Relaxed surfaces of Ca4LaBiTa2O12 (P1)

Miller indices refer to the conventional cell with roughly a = 5.6 Å, b = 5.9 Å, c = 8.2 Å, alpha = 90.0°, beta = 90.5°, gamma = 90.0°. A slab's termination, or an adsorbate's site, needn't be the most stable one. Unless it was free, the lattice is the bulk crystal's, which may come from another functional.

A (010) slab (2 Bi, 8 Ca, 2 La, 24 O and 4 Ta atoms), relaxed in r2SCAN with the first 16 atoms held:
40
Lattice="5.6266 0 0 0.0577 8.1556 0 0 0 26.9725" pbc="T T F"
Ca 4.126 4.014 11.717
O 1.894 0.232 11.828
Ca 1.373 6.1 11.945
Ta 1.363 2.173 11.975
La 4.207 0.072 12.328
O 0.68 3.965 12.409
O 2.941 2.529 13.09
O 3.3 5.679 13.224
O 0.334 1.519 13.749
O 0.172 6.694 13.881
Ca 1.389 4.12 14.616
O 3.436 8.071 14.662
Ca 4.103 2.152 15.011
Ta 4.109 6.064 14.978
Bi 1.192 0.009 15.132
O 4.815 4.319 15.303
O 0.746 1.809 8.115
O 0.158 6.506 8.102
O 3.464 7.942 8.669
Ca 1.216 3.987 8.84
Ca 4.204 1.98 8.956
O 4.565 4.237 9.01
Bi 1.262 0.027 9.106
Ta 4.223 6.136 9.182
O 2.442 5.672 9.854
O 2.357 2.669 10.403
O 5 6.446 10.833
O 5.25 1.797 10.996
O 2.438 5.776 15.889
O 2.191 2.615 16.136
O 5.142 6.842 16.475
O 5.194 1.781 17.021
Ta 1.378 2.219 17.77
Ca 4.15 4.032 17.854
Ca 1.381 6.04 17.925
O 1.512 0.221 18.041
La 3.979 -0.001 18.263
O 0.704 3.896 18.367
O 3.491 6.078 18.695
O 2.987 2.272 18.786

A (010) slab (2 Bi, 8 Ca, 2 La, 24 O and 4 Ta atoms), relaxed in r2SCAN with the first 16 atoms held:
40
Lattice="5.6266 0 0 0.0577 8.1556 0 0 0 27.7877" pbc="T T F"
Ca 1.453 4.083 12.066
O 3.5 8.034 12.112
Ta 4.173 6.028 12.428
Ca 4.167 2.115 12.462
Bi 1.314 8.128 12.583
O 4.879 4.282 12.753
O 2.547 5.696 13.391
O 2.303 2.672 13.749
O 5.142 6.731 14.039
O 5.257 1.783 14.441
Ca 4.126 4.014 15.096
O 1.894 0.232 15.207
Ca 1.373 6.1 15.324
Ta 1.363 2.173 15.354
La 4.207 0.072 15.706
O 0.68 3.965 15.788
O 2.445 2.942 7.987
O 5.302 1.793 8.574
O 1.974 0.162 9.166
Ca 4.207 3.698 9.239
Ta 1.441 2.142 9.275
Ca 1.534 6.081 9.534
La 4.232 0.22 9.847
O 0.762 3.972 9.875
O 3.016 2.338 10.56
O 3.422 5.65 10.576
O 0.371 1.466 11.215
O 0.235 6.653 11.273
O 2.938 2.548 16.479
O 3.375 5.76 16.485
O 0.321 1.55 17.14
O 0.255 6.605 17.243
Ca 1.191 4.295 17.906
O 3.462 8.069 17.972
Ca 4.145 2.085 18.279
Ta 4.047 6.073 18.376
O 4.662 4.252 18.575
Bi 1.203 7.778 18.744
O 2.297 5.872 19.14
O 5.116 6.838 19.741

A (100) slab (2 Bi, 8 Ca, 2 La, 24 O and 4 Ta atoms), relaxed in r2SCAN with the first 16 atoms held:
40
Lattice="5.929 0 0 -0.0498 8.1557 0 0 0 26.3554" pbc="T T F"
O 5.592 0.131 11.083
Ta 5.888 2.135 11.774
Ca 2.615 4.165 11.77
Ca -0.031 6.047 11.795
La 3.201 8.11 11.885
O 0.266 3.877 12.495
O 1.564 1.434 12.755
O 1.935 6.383 12.909
O 4.777 1.486 13.446
O 4.611 6.659 13.644
O 3.284 4.203 13.958
Bi 0.097 0.016 14.527
Ca 2.825 2.06 14.631
Ta 2.831 5.986 14.649
Ca 5.483 4.056 14.689
O 2.666 7.923 15.192
O 4.512 6.672 8.135
O 5.019 1.778 8.189
O 3.285 4.266 8.51
Bi 5.918 0.034 8.827
Ca 5.572 3.909 8.924
Ca 2.965 2.056 9.01
Ta 3.001 6.023 9.191
O 2.646 7.972 9.598
O 1.167 5.588 9.744
O 1.026 2.551 10.238
O 3.878 5.771 10.803
O 4.146 2.538 10.97
O 0.777 2.295 15.626
O 1.222 5.465 15.556
O 3.996 5.549 16.179
O 5.397 0.071 16.721
O 3.914 2.341 17.007
Ta 5.859 2.094 17.29
Ca -0.009 6.063 17.431
Ca 2.566 4.28 17.494
La 2.879 8.115 17.537
O 0.218 3.867 17.822
O 2.073 6.284 18.322
O 1.176 1.322 18.433

A (01-1) slab (3 Bi, 12 Ca, 3 La, 36 O and 6 Ta atoms), relaxed in r2SCAN with the first 22 atoms held:
60
Lattice="5.6266 0 0 0.1216 10.0531 0 0 0 29.9206" pbc="T T F"
Ca 1.501 6.645 12.482
Ca 4.23 1.648 12.63
O 3.428 5.551 13.266
Ca 1.517 3.471 13.471
O 2.08 8.562 13.736
O 5.321 0.213 14.033
O 2.367 1.339 13.997
La 4.393 8.138 14.045
O 4.943 3.226 14.143
O 0.299 5.983 14.395
Ta 4.237 4.828 14.909
Ta 1.549 10.043 14.999
O 2.611 3.992 15.492
O 3.564 6.635 15.837
Ca 4.19 1.628 15.876
O 0.519 8.469 16.046
O 3.126 9.672 16.109
Bi 1.378 6.433 16.273
O 0.744 1.181 16.407
O 5.206 4.446 16.626
Ca 1.437 3.178 17.291
Ca 4.288 8.235 17.439
Ca 3.975 4.757 8.118
O 2.709 2.824 8.49
O 3.328 8.912 8.544
O 5.568 3.535 8.929
Ca 1.502 7.428 8.928
O 4.879 6.637 9.197
La 4.39 1.49 9.29
O 2.281 5.288 9.351
O 0.304 9.324 9.609
Ta 1.601 3.574 10.013
Ta 4.284 8.277 10.043
O 2.57 7.718 10.843
O 0.653 1.861 10.893
O 3.55 0.1 11.051
O 3.209 3.098 11.106
Ca 4.339 5.222 11.258
O 0.857 4.592 11.529
Bi 1.526 9.83 11.501
O 5.191 7.671 11.769
O 3.339 1.932 18.054
Ca 1.621 10.041 18.264
O 2.041 5.158 18.408
O 2.419 7.934 18.71
O 5.399 6.816 18.788
O 5.054 9.821 18.926
La 4.3 4.715 19.007
O 0.234 2.535 19.326
Ta 4.149 1.318 19.777
Ta 1.541 6.569 19.823
O 2.62 0.286 20.356
Ca 4.312 8.122 20.408
O 3.263 3.052 20.506
O 0.558 4.998 20.709
O 3.188 6.214 20.683
Bi 1.241 3.1 21.133
O 0.806 7.83 21.147
O 5.109 0.954 21.451
Ca 1.291 9.774 21.855

A (001) slab (4 Bi, 16 Ca, 4 La, 48 O and 8 Ta atoms), relaxed in r2SCAN with the first 38 atoms held:
80
Lattice="5.929 0 0 0.1213 11.2525 0 0 0 31.9509" pbc="T T F"
O 0.277 0.796 13.185
O 0.338 6.422 13.185
Ca 5.555 4.23 13.38
Ca 5.615 9.856 13.38
Ca 2.626 1.523 13.469
O 3.355 4.962 13.521
Ca 2.687 7.15 13.469
O 3.416 10.589 13.521
O 1.29 3.362 14.802
O 1.351 8.988 14.802
O 4.002 2.695 14.962
O 4.063 8.321 14.962
Ta 2.902 4.284 15.31
Ta 2.963 9.91 15.31
Ca 5.909 1.512 15.35
Ca 5.97 7.138 15.35
O 1.946 0.4 15.695
O 2.006 6.026 15.695
O 4.683 5.294 15.975
O 4.744 10.92 15.975
O 2.737 3.755 17.251
O 2.798 9.381 17.251
La 3.211 1.436 17.413
La 3.272 7.063 17.413
Bi 0.119 4.421 17.494
Bi 0.18 10.047 17.494
O 5.553 2.24 17.585
O 5.614 7.866 17.585
O 1.526 0.577 18.9
O 1.586 6.203 18.9
O 4.799 5.513 18.957
O 4.86 11.139 18.957
Ca 2.847 4.332 19.539
Ca 2.908 9.959 19.539
Ta 5.849 1.564 19.593
Ta 5.91 7.19 19.593
O 0.899 3.179 19.931
O 0.96 8.805 19.931
O 4.73 10.968 7.882
La 3.318 1.143 9.067
O 2.465 3.404 9.187
Bi 0.143 10.05 9.169
O 2.694 9.3 9.303
La 3.281 7.299 9.412
O 5.427 2.169 9.527
Bi 0.486 4.113 9.496
O 5.573 7.935 9.462
O 1.603 6.1 10.659
O 1.653 0.705 10.824
O 4.82 5.559 10.774
O 4.92 11.123 10.843
Ca 3.042 4.228 11.301
Ta 5.845 1.484 11.412
Ta 5.931 7.117 11.41
Ca 2.851 9.969 11.423
O 0.846 3.317 11.571
O 4.185 8.001 11.83
O 1.033 8.686 11.883
O 4.236 2.414 12.059
O 4.103 2.386 19.932
O 4.2 8.101 20.121
O 0.22 0.859 21.414
O 0.245 6.527 21.379
Ca 5.554 9.888 21.432
Ca 2.483 7.172 21.537
Ca 2.696 1.788 21.63
O 3.398 5.095 21.55
O 3.336 10.784 21.644
Ca 5.694 4.273 21.689
O 1.372 8.904 22.809
O 4.21 2.855 23.005
O 1.513 3.301 23.015
Ta 3.076 4.568 23.31
Ta 2.763 10.053 23.254
Ca 0.12 1.705 23.604
O 1.947 6.054 23.646
O 4.327 9.081 23.605
Ca 5.875 7.1 23.689
O 4.64 5.306 24.049
O 1.974 0.252 24.162

A (110) slab (3 Bi, 12 Ca, 3 La, 36 O and 6 Ta atoms), relaxed in r2SCAN with the first 20 atoms held:
60
Lattice="8.1558 0 0 -0.0036 8.2177 0 0 0 26.7979" pbc="T T F"
O 0.057 2.219 11.879
O 2.402 0.647 12.089
O 5.428 0.235 12.176
O 4.143 5.851 12.411
Ta 2.059 2.467 12.594
Ca 5.971 2.457 12.632
Ta 5.929 6.646 12.612
Ca 2.003 6.655 12.579
O 7.867 7.13 12.903
O 1.417 4.424 13.049
O 6.591 4.657 13.101
O 3.799 2.729 13.337
Ca 4.073 0.519 14.418
O 1.348 1.972 14.405
Ca 3.983 4.749 14.449
O 5.563 6.933 14.52
Bi 8.095 4.261 14.686
O 6.295 1.785 14.792
La 8.014 0.154 14.919
O 2.41 7.069 14.857
O 2.169 4.972 7.842
O 6.121 4.383 8.021
Ca 2.036 2.752 8.323
O 4.173 2.261 8.352
Ca 6.042 6.614 8.439
Ta 5.942 2.692 8.733
O 0.071 6.754 8.682
Ta 1.969 6.546 8.771
O 1.891 0.435 8.924
O 6.241 0.681 8.931
O 8.019 2.597 9.065
O 3.887 6.843 9.119
Bi 8.139 0.592 10.092
Ca 3.934 0.663 10.176
Ca 4.049 4.847 10.429
O 5.658 3.144 10.52
O 1.81 5.868 10.518
O 2.437 3.123 10.802
La 8.047 4.414 10.76
O 6.266 6.018 10.774
O 0.104 6.125 16.095
O 5.372 4.111 16.355
O 2.462 4.598 16.351
O 4.08 1.536 16.45
Ca 1.913 2.347 16.519
Ta 2.091 6.468 16.643
Ta 5.905 2.294 16.707
Ca 5.908 6.372 16.687
O 7.814 2.839 17.025
O 1.424 0.123 17.211
O 6.666 0.289 17.166
O 3.789 6.747 17.528
Ca 3.904 4.304 18.265
Ca 3.658 0.801 18.448
O 5.371 2.463 18.583
O 1.371 6.071 18.599
Bi 7.991 7.772 18.731
O 2.204 2.893 18.777
La 0.178 4.12 18.807
O 6.797 6.013 18.811

A (011) slab (6 Bi, 24 Ca, 6 La, 72 O and 12 Ta atoms), relaxed in r2SCAN with the first 44 atoms held:
120
Lattice="10.1124 0 0 0.0069 11.2531 0 0 0 29.9668" pbc="T T F"
Ca 8.726 1.519 12.601
Ca 3.522 4.309 12.584
Ca 8.73 7.145 12.601
Ca 3.525 9.936 12.584
O 9.933 3.382 13.318
O 9.936 9.008 13.318
Ca 1.696 1.557 13.623
O 6.709 2.244 13.629
Ca 1.699 7.183 13.623
O 6.713 7.87 13.629
O 5.138 5.509 13.804
O 5.141 11.136 13.804
O 3.929 2.382 13.867
O 3.932 8.008 13.867
Bi 7.062 4.43 13.956
Bi 7.066 10.057 13.956
O 2.064 5.003 14.212
O 2.068 10.63 14.212
O 9.617 0.427 14.4
O 9.621 6.054 14.4
Ta 0.358 4.321 14.91
Ta 0.361 9.947 14.91
Ta 5.269 1.572 15.062
Ta 5.272 7.198 15.062
O 1.298 2.743 15.605
O 1.302 8.369 15.605
O 8.811 3.791 15.929
Ca 3.483 4.293 15.908
O 8.814 9.417 15.929
Ca 3.486 9.92 15.908
O 6.783 0.602 15.954
O 5.565 3.197 16.037
O 6.786 6.228 15.954
O 5.569 8.824 16.037
O 4.045 0.867 16.349
O 4.049 6.493 16.349
La 8.973 1.478 16.428
La 8.977 7.104 16.428
O 0.868 5.35 16.731
O 0.872 10.976 16.731
Ca 2.119 1.58 17.383
Ca 7.027 4.371 17.365
Ca 2.123 7.207 17.383
Ca 7.03 9.997 17.365
Ca 5.078 1.665 8.043
Ca 5.082 7.292 8.043
O 6.602 3.176 8.457
O 6.605 8.803 8.457
O 3.138 2.101 8.789
O 3.141 7.727 8.789
Ca 8.328 1.554 9.038
Ca 8.331 7.181 9.038
O 1.447 5.371 9.211
O 1.45 10.997 9.211
O 0.249 2.384 9.298
O 0.252 8.01 9.298
O 6.046 0.358 9.45
O 6.049 5.985 9.45
Bi 3.375 4.316 9.488
O 8.581 5.017 9.484
Bi 3.378 9.943 9.488
O 8.584 10.644 9.484
Ta 1.661 1.444 10.047
Ta 6.956 4.267 10.028
Ta 1.664 7.07 10.047
Ta 6.959 9.893 10.028
O 7.751 2.695 10.89
O 5.123 3.694 10.907
Ca 0.097 4.254 10.872
O 7.754 8.322 10.89
O 5.126 9.321 10.907
Ca 0.101 9.88 10.872
O 2.26 3.249 11.021
O 2.264 8.876 11.021
O 3.351 0.405 11.066
O 3.355 6.032 11.066
O 0.646 0.912 11.618
La 5.442 1.4 11.646
O 0.649 6.539 11.618
La 5.446 7.026 11.646
O 7.284 5.312 11.901
O 7.287 10.938 11.901
O 2.869 3.645 18.169
O 2.872 9.272 18.169
O 0.053 2.339 18.378
O 0.056 7.965 18.378
O 8.673 0.047 18.473
Ca 5.246 1.557 18.472
O 8.677 5.673 18.473
Ca 5.25 7.184 18.472
Bi 0.656 4.38 18.612
Bi 0.659 10.007 18.612
O 7.349 2.441 18.873
O 5.465 4.958 18.905
O 7.353 8.068 18.873
O 5.468 10.585 18.905
O 3.01 0.61 19.185
O 3.014 6.236 19.185
Ta 3.796 4.505 19.848
Ta 3.799 10.131 19.848
Ta 8.811 1.493 19.93
Ta 8.814 7.119 19.93
O 4.631 2.809 20.352
O 4.635 8.436 20.352
Ca 6.79 4.066 20.597
Ca 6.793 9.693 20.597
O 0.472 0.955 20.712
O 0.475 6.582 20.712
O 2.061 3.911 20.88
O 2.065 9.538 20.88
O 8.043 0.267 21.132
O 8.753 3.058 21.069
O 8.047 5.893 21.132
O 8.757 8.685 21.069
La 2.71 1.629 21.179
La 2.714 7.256 21.179
O 4.257 5.46 21.413
O 4.26 11.086 21.413
Ca 10.034 4.68 21.653
Ca 10.037 10.306 21.653

A (112) slab (4 Bi, 16 Ca, 4 La, 48 O and 8 Ta atoms), relaxed in r2SCAN with the first 30 atoms held:
80
Lattice="8.2177 0 0 -0.4217 11.5616 0 0 0 26.9906" pbc="T T F"
Ca 3.048 5.262 11.919
O 7.694 1.541 11.984
O 3.254 2.915 11.992
Ca 7.279 5.347 11.959
Ta 1.152 7.939 11.979
Ca 5.342 7.953 12.021
Ta 1.434 2.317 12.11
Ca 5.463 2.289 12.061
Bi 7.435 10.901 12.112
La 3.324 10.678 12.219
O 3.142 8.065 12.791
O 1.929 0.539 12.9
O 0.866 6.338 13.08
O 5.581 10.078 13.059
O 6.268 3.93 13.444
O 0.67 9.114 13.547
O 6.014 6.667 13.786
O 1.172 3.034 13.861
O 5.049 0.98 13.969
O 3.667 5.008 14.177
Ca 7.37 2.384 14.783
Ca 3.382 2.47 14.823
Ta 5.474 5.061 14.842
O 3.376 10.225 14.848
O 7.575 0.038 14.855
Ca 1.446 5.076 14.884
Ca 1.145 10.973 14.924
Bi 3.539 8.023 14.976
Ta 5.334 11.001 14.973
La 7.646 7.801 15.083
O 6.247 0.486 7.997
O 1.12 3.1 8.145
O 4.749 6.589 8.359
O 0.848 8.428 8.382
O 3.311 10.568 8.566
Bi 2.957 2.404 8.847
Ca 3.035 8.156 8.983
Ca 1.044 10.49 9.037
Ca 7.06 7.908 9.053
Ca 1.127 5.194 9.171
Ta 5.025 10.921 9.244
La 7.61 1.96 9.292
O 3.336 4.418 9.436
O 7.136 5.612 9.372
Ta 5.257 5.18 9.458
O 5.782 3.283 9.793
O 5.103 9.087 9.936
O 7.126 10.936 9.937
O 1.711 1.311 10.208
O 1.995 6.81 10.619
O 5.03 0.436 10.716
O 1.702 9.578 10.996
O 0.737 3.85 11.111
O 5.087 5.844 11.184
O 7.563 7.837 11.356
O 7.446 5.184 15.733
O 5.708 9.158 15.73
O 5.213 3.447 15.941
O 1.644 7.065 15.998
O 2.445 1.012 16.184
O 4.877 6.262 16.374
O 5.534 0.339 16.643
O 2.032 3.77 16.689
O 0.484 9.463 16.86
O 8.057 2.1 17.453
Ta 1.808 1.904 17.666
Ta 1.439 7.921 17.661
O 3.133 8.757 17.673
Ca 5.732 2.33 17.837
O 7.653 7.243 17.784
Ca 7.3 11.115 17.806
La 3.642 4.892 17.918
Bi 7.768 5.07 17.888
Ca 5.482 8.259 17.896
Ca 3.564 10.947 18.085
O 3.467 2.505 18.513
O 5.884 4.523 18.593
O 1.646 0.335 18.661
O 1.937 6.465 18.753
O 5.556 10.215 18.766

A (1-12) slab (4 Bi, 16 Ca, 4 La, 48 O and 8 Ta atoms), relaxed in r2SCAN with the first 31 atoms held:
80
Lattice="8.1297 0 0 0.3537 11.5751 0 0 0 27.3885" pbc="T T F"
O 5.058 10.734 11.562
O 1.204 5.679 12.064
La 1.4 8.043 12.14
Ta 3.056 4.956 12.241
Ca 7.145 5.041 12.213
Bi 5.232 8.11 12.187
O 4.95 4.436 12.265
Ta 3.217 10.939 12.336
Ca 7.263 10.845 12.353
Ca 0.729 1.959 12.496
Ca 4.768 2.109 12.472
O 1.382 10.769 13.032
O 2.531 3.334 13.135
O 6.764 1.354 13.296
O 3.575 9.086 13.279
O 6.385 6.814 13.602
O 3.575 0.383 13.786
O 3.304 5.971 13.967
O 7.493 3.905 14.222
O 6.655 9.574 14.168
O 0.778 7.822 14.453
O 5.054 2.767 14.955
La 5.25 5.131 15.031
Ta 6.906 2.044 15.132
Ca 2.865 2.129 15.104
Bi 0.953 5.198 15.078
O 0.67 1.525 15.156
Ca 2.983 7.933 15.244
Ta 7.066 8.028 15.227
Ca 4.932 10.622 15.387
Ca 0.841 10.772 15.363
O 6.582 0.902 8.084
O 7.463 9.306 8.265
O 7.004 3.845 8.52
O 3.542 11.521 8.671
O 0.975 1.851 8.86
Bi 1.38 11.233 9.035
La 5.681 10.915 9.151
Ta 7.168 2.178 9.35
O 1.025 7.256 9.438
Ca 3.165 8.085 9.412
Ca 3.085 2.065 9.51
Ta 7.326 7.972 9.53
O 5.346 8.356 9.53
Ca 0.699 4.919 9.694
Ca 5.256 4.586 9.824
O 5.31 2.229 10.16
O 6.807 6.157 10.224
O 2.965 4.329 10.346
O 7.647 0.382 10.533
O 2.477 9.743 10.752
O 7.834 3.278 11
O 7.573 8.89 11.145
O 2.557 1 11.414
O 3.568 6.869 11.378
O 5.245 7.998 16.01
O 6.445 0.391 16.11
O 7.377 6.178 16.183
O 2.821 10.074 16.194
O 2.076 3.857 16.444
O 7.901 9.104 16.652
O 7.079 3.045 16.943
O 2.473 6.558 16.948
O 3.168 1.129 17.193
O 4.659 4.483 17.431
La 0.966 2.399 17.847
Ta 2.928 10.677 17.939
Ca 7.102 10.66 17.989
Bi 4.654 2.422 18.064
O 0.837 0 18.178
Ta 2.771 5.144 18.223
Ca 0.739 7.633 18.235
O 4.833 10.483 18.207
Ca 6.804 5.34 18.252
Ca 4.716 7.988 18.472
O 0.916 5.046 18.71
O 2.488 9.133 18.815
O 6.781 7.432 18.883
O 2.963 3.228 19.027
O 3.628 6.206 19.413

A (-111) slab (3 Bi, 12 Ca, 3 La, 36 O and 6 Ta atoms), relaxed in r2SCAN with the first 23 atoms held:
60
Lattice="8.1297 0 0 3.7737 9.1261 0 0 0 26.4939" pbc="T T F"
Ca 4.768 4.285 11.34
Ca 8.859 4.261 11.49
O 5.054 6.849 11.487
O 7.154 8.749 11.802
O 2.451 2.776 12.107
Ca 2.865 6.792 12.14
Ta 6.906 6.792 12.229
O 7.501 1.779 12.294
O 6.764 4.833 12.314
O 8.8 6.654 12.731
Bi 1.029 0.438 12.882
La 5.326 0.372 12.931
O 3.575 4.997 13.389
O 11.343 8.348 13.845
O 4.704 2.502 13.861
Ta 2.863 3.301 13.906
Ca 6.909 3.288 14.001
O 6.381 7.137 14.049
O 9.158 3.91 14.284
O 2.181 1.379 14.554
Ca 8.617 6.126 15.007
Ca 4.579 6.102 15.157
O 8.904 8.691 15.154
O 9.463 5.332 7.877
Ca 4.859 2.269 8.187
O 3.603 6.85 8.314
O 6.613 0.887 8.499
Ca 7.396 4.836 8.535
O 2.91 3.091 8.609
O 5.085 4.627 8.628
O 3.69 0.065 8.677
Ta 3.002 5.017 8.668
Bi 9.155 7.952 9.067
La 5.399 7.717 9.296
O 7.846 3.158 9.825
O 7.499 6.51 10.098
Ta 7.163 1.448 10.222
O 0.816 0.562 10.287
Ca 2.927 1.509 10.299
O 2.663 5.193 10.503
O 5.281 2.092 10.59
O 10.171 8.653 10.884
O 7.213 1.46 15.445
O 6.409 4.746 15.675
Ca 6.78 8.652 15.73
Ta 10.818 8.625 15.901
O 10.549 6.644 16.007
O 4.627 8.299 16.02
O 3.184 3.634 16.066
La 9.051 2.261 16.562
Bi 4.61 2.122 16.759
O 7.042 6.908 17.32
O 2.711 1.116 17.531
Ta 6.573 5.051 17.479
O 8.449 4.435 17.66
Ca 2.589 5.254 17.66
O 10.989 8.967 17.731
O 4.756 5.832 17.938
O 5.722 3.348 18.072
Ca 5.047 8.049 18.144

A (-112) slab (4 Bi, 16 Ca, 4 La, 48 O and 8 Ta atoms), relaxed in r2SCAN with the first 33 atoms held:
80
Lattice="8.1297 0 0 -0.5062 11.5643 0 0 0 26.7557" pbc="T T F"
O 0.774 9.193 11.269
Bi 1.029 0.645 11.731
La 5.326 0.598 11.798
Ta 2.863 3.685 11.794
Ca 6.909 3.703 11.889
Ca 0.488 6.714 11.943
Ca 6.715 9.345 11.906
O 4.704 2.913 12.005
O 1.029 4.383 11.96
Ta 2.626 9.374 11.991
Ca 4.579 6.739 12.092
O 4.52 9.402 12.51
O 2.484 7.543 12.693
O 2.181 2.068 13.018
O 7.063 11.361 13.03
O 6.301 5.526 13.148
O 3.221 4.64 13.641
O 2.101 10.278 13.607
O 7.425 8.039 13.66
O 7.23 2.439 13.858
O 5.13 0.537 14.162
Bi 4.879 3.554 14.625
La 1.047 3.507 14.692
Ta 6.713 6.594 14.688
Ca 2.942 0.69 14.8
Ca 2.629 6.612 14.782
Ca 4.338 9.623 14.836
Ta 6.983 0.718 14.884
O 0.424 5.822 14.899
O 4.879 7.292 14.854
Ca 0.299 9.648 14.986
O 0.747 0.747 15.404
O 6.334 10.452 15.586
O 7.715 2.361 7.953
O 2.874 10.393 8.029
O 2.876 4.189 8.148
O 7.19 8.228 8.208
O 5.217 6.233 8.341
Ca 4.958 3.862 8.719
Bi 4.6 9.401 8.705
Ca 3.005 0.886 8.885
Ca 3.011 6.218 8.894
La 0.946 9.267 8.925
Ta 7.138 1.035 9.029
O 5.245 1.447 8.965
O 0.158 11.54 9.027
Ca 0.911 3.901 9.07
Ta 6.859 6.599 9.202
O 0.748 6.518 9.37
O 6.917 4.691 9.739
O 5.797 10.723 9.949
O 3.28 8.429 10.107
O 2.276 2.463 10.406
O 7.398 1.752 10.761
O 3.59 5.125 10.805
O 6.442 7.342 10.862
O 2.794 11.134 10.991
O 2.18 8.479 15.813
O 3.214 2.674 15.864
O 6.009 4.962 15.912
O 6.304 1.832 16.313
O 7.1 7.592 16.498
O 3.221 10.907 16.625
O 2.92 5.278 16.724
O 0.885 3.46 17.401
Ta 2.421 9.276 17.449
O 0.708 10.165 17.487
Ta 2.857 3.413 17.583
Bi 0.462 6.38 17.566
La 4.841 6.407 17.619
Ca 0.737 0.793 17.813
Ca 6.717 3.633 17.805
Ca 6.53 9.685 17.787
Ca 4.931 0.761 17.895
O 4.303 8.739 17.878
O 2.804 1.739 18.428
O 4.512 3.922 18.369
O 6.893 0.15 18.566
O 6.864 5.758 18.636
O 1.705 7.858 18.575

A (11-1) slab (3 Bi, 12 Ca, 3 La, 36 O and 6 Ta atoms), relaxed in r2SCAN with the first 23 atoms held:
60
Lattice="8.2177 0 0 -3.8926 9.076 0 0 0 26.3587" pbc="T T F"
Bi 3.532 2.31 11.244
La -0.579 2.34 11.489
O 3.25 5.132 11.468
O 1.169 6.94 11.958
O 6.006 0.747 12.143
Ca 5.459 4.996 12.083
Ta 1.431 5.051 12.072
O -3.034 9.048 12.227
O 1.678 2.941 12.328
O -0.527 4.682 12.766
Ca 3.379 7.668 12.803
Ca -0.851 7.602 12.871
O 4.984 3.092 13.398
O 3.66 0.582 13.839
O 5.045 6.379 13.938
Ta 5.466 1.228 14.004
Ca 1.439 1.273 14.004
O 1.925 5.225 14.01
O -0.762 2.038 14.146
O 2.368 8.615 14.623
Bi -0.365 4.092 14.891
La 3.742 4.121 15.136
O -0.646 6.913 15.115
O 5.196 1.847 7.456
La 3.54 0.291 8.001
O 4.512 5.033 8.024
O -1.081 3.951 8.065
Ta 5.346 3.441 8.433
O -2.157 8.05 8.521
Ca 0.975 3.103 8.594
O 0.84 7.531 8.551
O 3.233 2.78 9.074
Ca -0.885 6.089 9.071
Ca 2.914 5.928 9.266
O 0.57 1.303 9.762
O 0.822 4.683 10.192
O 5.7 3.306 10.333
O 3.65 7.811 10.269
Ta -2.796 8.503 10.311
O 3.197 0.246 10.459
Ca 1.49 8.519 10.467
O -1.964 6.827 10.94
O 6.006 4.63 15.692
Ca 1.502 6.858 15.702
O 2.055 2.523 15.823
Ta -2.484 6.831 15.782
O -2.691 8.748 15.811
O 5.184 1.702 15.88
O 3.733 6.333 16.199
Ca 7.249 0.602 16.552
Ca 3.33 0.539 16.724
O -0.233 2.88 17.449
Ta 1.71 3.124 17.578
O 3.654 3.864 17.635
O 1.409 5.161 17.59
O -2.259 6.413 17.608
O 2.122 8.078 17.586
Ca 5.998 4.126 17.829
Bi 3.109 6.318 18.233
O 2.23 1.612 18.442
